Relaxed point defects in RbScTe2 (I4/mcm)

Each is one defect in a periodic cell, named by the atoms that it adds and removes. Nearby atoms may have rearranged, and its site needn't be the most stable one. Unless it was free, the lattice is the bulk crystal's, which may come from another functional.

One Te vacancy (Rb12Sc12Te23, charge +1, atomic moments summing to 0.7 μB), relaxed in r2SCAN+rVV10:
47
Lattice="8.8593 -8.8593 0 8.8593 8.8593 0 4.4297 4.4297 11.2256" pbc="T T T"
Te 11.78 1.484 0.008
Te 7.273 2.835 0.004
Sc 13.387 0.082 1.829
Rb 13.146 4.555 1.825
Rb 8.988 8.719 1.824
Rb 13.238 -4.398 1.905
Rb 8.889 -0.054 1.911
Sc 4.529 0.098 1.853
Sc 8.757 4.332 1.873
Sc 7.99 -5.294 2.651
Te 11.897 -1.394 3.686
Te 14.958 1.664 3.651
Te 10.374 2.982 3.732
Te 7.4 5.953 3.725
Te 11.897 7.466 3.713
Te 10.389 -5.892 3.846
Te 5.996 1.562 3.764
Te 7.387 -2.898 3.853
Sc 13.424 0.123 5.484
Sc 4.505 0.059 5.614
Rb 8.893 0.077 5.603
Rb 4.502 4.457 5.605
Sc 8.904 4.49 5.605
Rb 13.308 4.506 5.615
Rb 8.946 8.886 5.614
Sc 8.974 -4.313 5.731
Te 14.815 -1.48 7.369
Te 11.819 1.516 7.368
Te 10.419 5.992 7.439
Te 7.462 3.032 7.518
Te 16.324 3.032 7.546
Te 14.812 7.397 7.491
Te 11.838 10.365 7.49
Te 10.517 -2.777 7.563
Sc 12.417 -0.881 8.571
Rb 17.661 0.027 9.313
Rb 13.32 4.366 9.315
Sc 13.184 8.74 9.343
Rb 8.718 0.123 9.396
Rb 4.556 4.283 9.393
Sc 8.967 4.535 9.364
Sc 17.807 4.524 9.403
Te 11.914 -1.379 11.223
Te 19.206 2.916 11.216
Te 10.381 2.96 11.221
Te 7.392 5.949 11.221
Te 14.656 10.226 11.214

One Sc vacancy (Rb12Sc11Te24, charge -3), relaxed in r2SCAN+rVV10:
47
Lattice="8.8593 -8.8593 0 8.8593 8.8593 0 4.4297 4.4297 11.2256" pbc="T T T"
Te 14.79 -1.501 0.015
Te 11.791 1.495 0.01
Te 7.354 2.922 0.077
Te 10.372 5.939 0.059
Sc 13.278 -0.014 1.842
Rb 12.945 -4.427 1.865
Rb 8.861 -0.344 1.865
Sc 4.422 -0.008 1.882
Rb 17.707 0.355 1.86
Sc 8.865 4.441 1.888
Rb 13.648 4.414 1.853
Te 5.928 1.496 3.714
Te 10.348 2.945 3.741
Te 7.367 5.924 3.741
Te 11.788 7.358 3.731
Te 11.823 -1.465 3.772
Te 14.743 1.452 3.756
Te 10.521 -6.092 3.944
Te 7.224 -2.792 3.932
Sc 8.862 -4.443 5.379
Rb 13.272 -4.433 5.631
Sc 4.409 0.029 5.593
Rb 8.853 -0.021 5.625
Rb 17.721 0.012 5.627
Sc 8.851 4.428 5.593
Rb 13.307 4.436 5.621
Sc 13.291 -0.001 5.671
Te 10.294 -2.993 7.38
Te 16.288 2.997 7.399
Te 14.788 -1.496 7.479
Te 11.794 1.494 7.478
Te 7.374 2.943 7.473
Te 10.343 5.912 7.466
Te 14.719 7.427 7.554
Te 11.834 10.31 7.588
Rb 13.251 -4.414 9.334
Rb 8.872 -0.045 9.331
Rb 17.696 0.047 9.338
Sc 8.863 4.43 9.339
Rb 13.342 4.409 9.333
Sc 17.734 4.436 9.32
Sc 13.288 -0.003 9.472
Sc 13.285 8.856 9.452
Te 11.701 -1.59 10.998
Te 14.872 1.581 11.006
Te 10.331 2.958 11.191
Te 7.39 5.9 11.19

One Sc vacancy (Rb12Sc11Te24, charge -2, atomic moments summing to 0.6 μB), relaxed in r2SCAN+rVV10:
47
Lattice="8.8593 -8.8593 0 8.8593 8.8593 0 4.4297 4.4297 11.2256" pbc="T T T"
Te 14.777 -1.486 0.021
Te 10.361 5.93 0.043
Te 7.35 2.916 0.061
Rb 13.067 -4.458 1.894
Rb 8.834 -0.236 1.887
Sc 4.418 -0.002 1.887
Sc 13.282 0.001 1.861
Rb 17.745 0.228 1.894
Sc 8.862 4.431 1.877
Rb 13.517 4.458 1.888
Te 11.808 -1.486 3.728
Te 5.93 1.484 3.733
Te 14.779 1.494 3.711
Te 10.353 2.939 3.721
Te 7.383 5.912 3.74
Te 11.799 7.362 3.748
Te 10.504 -6.066 3.938
Te 7.308 -2.881 3.893
Sc 8.881 -4.461 5.439
Rb 13.254 -4.449 5.631
Rb 8.816 -0.062 5.615
Sc 13.293 0.018 5.564
Rb 17.745 0.038 5.629
Sc 4.374 0.067 5.611
Sc 8.869 4.415 5.595
Rb 13.353 4.479 5.616
Te 14.798 -1.507 7.371
Te 11.762 1.526 7.365
Te 10.345 -2.95 7.479
Te 7.372 2.942 7.468
Te 16.243 2.947 7.493
Te 10.347 5.918 7.461
Te 14.71 7.434 7.525
Te 11.797 10.344 7.603
Sc 13.264 -0.003 9.217
Sc 8.864 4.433 9.333
Sc 17.746 4.418 9.307
Rb 13.285 -4.387 9.37
Rb 8.883 -0.013 9.358
Rb 17.666 0.01 9.376
Rb 13.307 4.391 9.359
Sc 13.269 8.856 9.429
Te 11.919 -1.365 11.145
Te 14.636 1.346 11.141
Te 10.323 2.963 11.2
Te 7.391 5.898 11.195
Te 16.242 5.902 11.211

One interstitial Rb atom (Rb13Sc12Te24, charge +1), relaxed in r2SCAN+rVV10:
49
Lattice="8.8593 -8.8593 0 8.8593 8.8593 0 4.4297 4.4297 11.2256" pbc="T T T"
Te 2.836 1.485 0.024
Te 9.934 -3.195 0.219
Sc 14.045 0.707 1.467
Rb 8.613 0.049 1.7
Sc 4.405 0.053 1.84
Sc 8.941 4.174 1.821
Rb 4.526 4.521 1.81
Rb 13.093 4.595 1.86
Rb 8.937 8.685 1.868
Sc 8.32 -4.798 2.018
Rb 10.606 -2.176 3.633
Te 10.386 -5.762 3.705
Te 7.22 -2.772 3.724
Te 13.576 -0.87 3.74
Te 5.871 1.569 3.714
Te 15.365 2.259 3.721
Te 10.423 2.662 3.709
Te 7.629 5.688 3.725
Te 11.805 7.449 3.731
Sc 17.211 4.078 5.422
Rb 13.372 -4.308 5.641
Sc 4.413 0.077 5.604
Sc 8.944 4.16 5.617
Rb 13.102 4.609 5.59
Rb 8.924 8.681 5.582
Rb 8.656 0.032 5.733
Sc 14.059 0.732 5.99
Te 9.987 -3.174 7.181
Te 11.736 1.401 7.439
Te 11.677 10.357 7.412
Te 7.27 2.883 7.503
Te 10.233 5.834 7.481
Te 14.619 7.347 7.5
Te 14.721 -1.46 7.641
Te 15.904 2.678 7.577
Sc 17.543 4.321 9.237
Rb 13.199 -4.493 9.276
Rb 8.683 -0.09 9.325
Sc 13.109 8.856 9.313
Sc 13.029 -0.128 9.424
Rb 17.603 -0.043 9.407
Rb 13.139 4.348 9.352
Sc 8.71 4.418 9.357
Te 11.434 -1.793 11.103
Te 19.18 2.954 11.051
Te 10.192 2.89 11.175
Te 16.17 5.799 11.218
Te 11.687 7.316 11.17
Te 14.669 10.254 11.176

One interstitial Rb atom (Rb13Sc12Te24, charge +2, atomic moments summing to 0.6 μB), loosely relaxed in r2SCAN+rVV10:
49
Lattice="8.8593 -8.8593 0 8.8593 8.8593 0 4.4297 4.4297 11.2256" pbc="T T T"
Te 2.856 1.481 0.04
Te 11.783 1.291 0.085
Te 9.937 -3.189 0.202
Sc 14.175 0.696 1.398
Rb 8.604 0.094 1.697
Rb 13.276 -4.417 1.77
Sc 4.423 0.018 1.841
Sc 8.786 4.299 1.77
Rb 13.05 4.563 1.853
Rb 9.022 8.754 1.861
Sc 8.321 -4.757 2.016
Te 10.351 -5.74 3.721
Te 7.218 -2.755 3.721
Rb 10.655 -2.072 3.698
Te 13.837 -1.063 3.72
Te 5.84 1.583 3.712
Te 15.323 2.254 3.713
Te 10.239 2.84 3.713
Te 7.493 5.885 3.726
Te 11.797 7.433 3.725
Sc 17.191 4.116 5.435
Sc 4.42 0.042 5.597
Rb 13.057 4.573 5.583
Rb 9.019 8.762 5.581
Rb 13.28 -4.406 5.677
Rb 8.609 0.091 5.739
Sc 8.793 4.288 5.669
Sc 14.18 0.709 6.038
Te 9.959 -3.171 7.221
Te 11.785 1.318 7.345
Te 11.7 10.351 7.403
Te 7.255 2.892 7.538
Te 10.229 5.84 7.484
Te 14.62 7.306 7.501
Te 14.791 -1.512 7.638
Te 15.917 2.652 7.579
Rb 13.216 -4.499 9.283
Rb 8.684 -0.128 9.335
Rb 13.134 4.308 9.332
Sc 17.554 4.276 9.265
Sc 13.118 8.842 9.289
Sc 13.076 -0.158 9.398
Rb 17.61 -0.062 9.386
Sc 8.725 4.419 9.384
Te 19.229 2.896 11.044
Te 11.473 -1.799 11.097
Te 11.666 7.315 11.143
Te 10.201 2.852 11.165
Te 14.659 10.255 11.168

Te in place of one Rb atom (Rb11Sc12Te25, charge -1), relaxed in r2SCAN+rVV10:
48
Lattice="8.8593 -8.8593 0 8.8593 8.8593 0 4.4297 4.4297 11.2256" pbc="T T T"
Te 10.486 5.863 0.011
Te 7.282 -5.92 0.07
Te 5.977 -1.448 0.094
Te 3.015 1.535 0.057
Te 11.788 1.615 0.135
Te 7.402 3.056 0.113
Te 15.865 -1.642 1.628
Sc 13.471 -0.047 1.737
Sc 8.834 -4.397 1.835
Rb 13.302 -4.376 1.827
Sc 4.411 0.003 1.937
Rb 8.908 0.119 1.883
Rb 13.287 4.443 1.922
Sc 8.709 4.792 1.933
Te 11.851 -1.45 3.593
Te 10.289 3.101 3.637
Te 10.447 -5.746 3.688
Te 7.389 -2.842 3.705
Te 5.93 1.471 3.795
Te 14.622 1.555 3.774
Te 11.903 7.303 3.825
Te 7.305 5.86 4.32
Rb 17.807 0.165 5.077
Sc 8.976 -4.257 5.521
Sc 13.282 -0.074 5.581
Rb 8.947 0.117 5.556
Rb 13.368 4.381 5.636
Sc 4.689 -0.224 5.654
Rb 4.414 4.287 5.815
Sc 9.083 4.352 5.78
Te 16.372 3.028 7.336
Te 10.468 -2.739 7.375
Te 11.831 1.53 7.422
Te 12.024 10.094 7.48
Te 14.685 -1.522 7.569
Te 7.443 2.977 7.601
Te 10.53 5.889 7.615
Te 15.069 7.186 7.624
Sc 17.386 5.008 9.054
Rb 8.806 8.738 9.089
Sc 13.152 -0.046 9.35
Rb 8.962 0.15 9.41
Rb 13.336 4.351 9.423
Sc 8.938 4.471 9.455
Sc 13.48 8.718 9.453
Rb 4.426 4.394 9.824
Te 18.772 2.963 10.419
Te 14.732 1.435 11.135

Rb in place of one Te atom (Rb13Sc12Te23, charge +1, atomic moments summing to 1.4 μB), loosely relaxed in r2SCAN+rVV10:
48
Lattice="8.8593 -8.8593 0 8.8593 8.8593 0 4.4297 4.4297 11.2256" pbc="T T T"
Te 6.927 -6.363 0.022
Rb 10.854 -2.437 0.01
Te 14.721 -1.655 0.005
Te 11.635 1.427 0.011
Te 7.365 2.937 0.012
Sc 13.662 0.368 1.677
Sc 4.478 0.033 1.868
Sc 8.862 4.424 1.878
Rb 13.136 4.562 1.858
Rb 8.996 8.706 1.858
Rb 8.795 0.148 1.985
Rb 4.584 4.363 1.983
Sc 7.894 -5.393 2.645
Te 11.984 -1.309 3.426
Te 10.391 -5.926 3.71
Te 7.355 -2.896 3.712
Te 11.845 7.413 3.737
Te 5.95 1.517 3.753
Te 10.379 2.976 3.758
Te 7.41 5.95 3.753
Te 14.961 1.672 3.959
Sc 13.312 0.008 5.489
Sc 4.462 0.032 5.609
Rb 8.871 0.015 5.559
Rb 4.445 4.438 5.556
Sc 8.86 4.432 5.608
Sc 17.652 4.366 5.613
Rb 13.328 4.488 5.655
Rb 8.919 8.901 5.653
Te 10.484 -2.807 7.256
Te 10.363 5.935 7.438
Te 14.694 -1.513 7.486
Te 11.789 1.396 7.479
Te 7.406 2.972 7.504
Te 14.799 7.413 7.479
Te 11.84 10.373 7.475
Te 16.393 3.103 7.828
Sc 12.225 -1.07 8.64
Rb 13.232 4.583 9.235
Rb 9.008 8.798 9.236
Sc 8.909 4.472 9.349
Rb 8.677 0.11 9.38
Rb 4.544 4.245 9.377
Sc 13.269 8.848 9.353
Sc 18.07 4.781 9.553
Te 10.428 2.978 11.207
Te 7.417 5.987 11.213
Te 14.762 10.33 11.223

Rb in place of one Te atom (Rb13Sc12Te23, charge +2, atomic moments summing to 0.7 μB), relaxed in r2SCAN+rVV10:
48
Lattice="8.8593 -8.8593 0 8.8593 8.8593 0 4.4297 4.4297 11.2256" pbc="T T T"
Rb 10.113 -3.158 0.021
Te 14.727 -1.545 0.001
Te 11.743 1.436 0.015
Te 7.435 3.004 0.002
Rb 13.197 4.558 1.808
Rb 8.993 8.773 1.805
Sc 13.324 0.024 1.857
Sc 4.526 0.092 1.859
Sc 8.91 4.487 1.88
Rb 8.831 0.192 1.996
Rb 4.62 4.404 1.988
Sc 7.894 -5.39 2.696
Te 11.809 -1.486 3.657
Te 14.894 1.602 3.676
Te 10.413 3.016 3.745
Te 7.435 6 3.734
Te 11.888 7.455 3.703
Te 10.362 -5.868 3.788
Te 7.407 -2.923 3.792
Te 5.972 1.538 3.794
Sc 13.368 0.054 5.473
Sc 4.484 0.033 5.622
Rb 8.9 0.073 5.614
Rb 4.495 4.458 5.61
Sc 8.883 4.476 5.6
Rb 13.309 4.494 5.607
Rb 8.934 8.889 5.605
Sc 8.924 -4.358 5.724
Te 14.805 -1.466 7.419
Te 11.847 1.495 7.419
Te 10.402 5.973 7.415
Te 7.459 3.024 7.528
Te 14.865 7.433 7.482
Te 11.876 10.415 7.476
Te 10.442 -2.848 7.57
Te 16.257 2.968 7.561
Sc 12.343 -0.967 8.507
Rb 13.26 4.617 9.232
Rb 9.045 8.828 9.23
Sc 13.337 8.896 9.334
Rb 8.779 0.135 9.411
Rb 4.565 4.336 9.408
Sc 8.967 4.533 9.358
Sc 17.738 4.458 9.409
Te 11.979 -1.318 11.211
Te 10.487 3.036 11.223
Te 7.469 6.051 11.224
Te 14.807 10.374 11.211
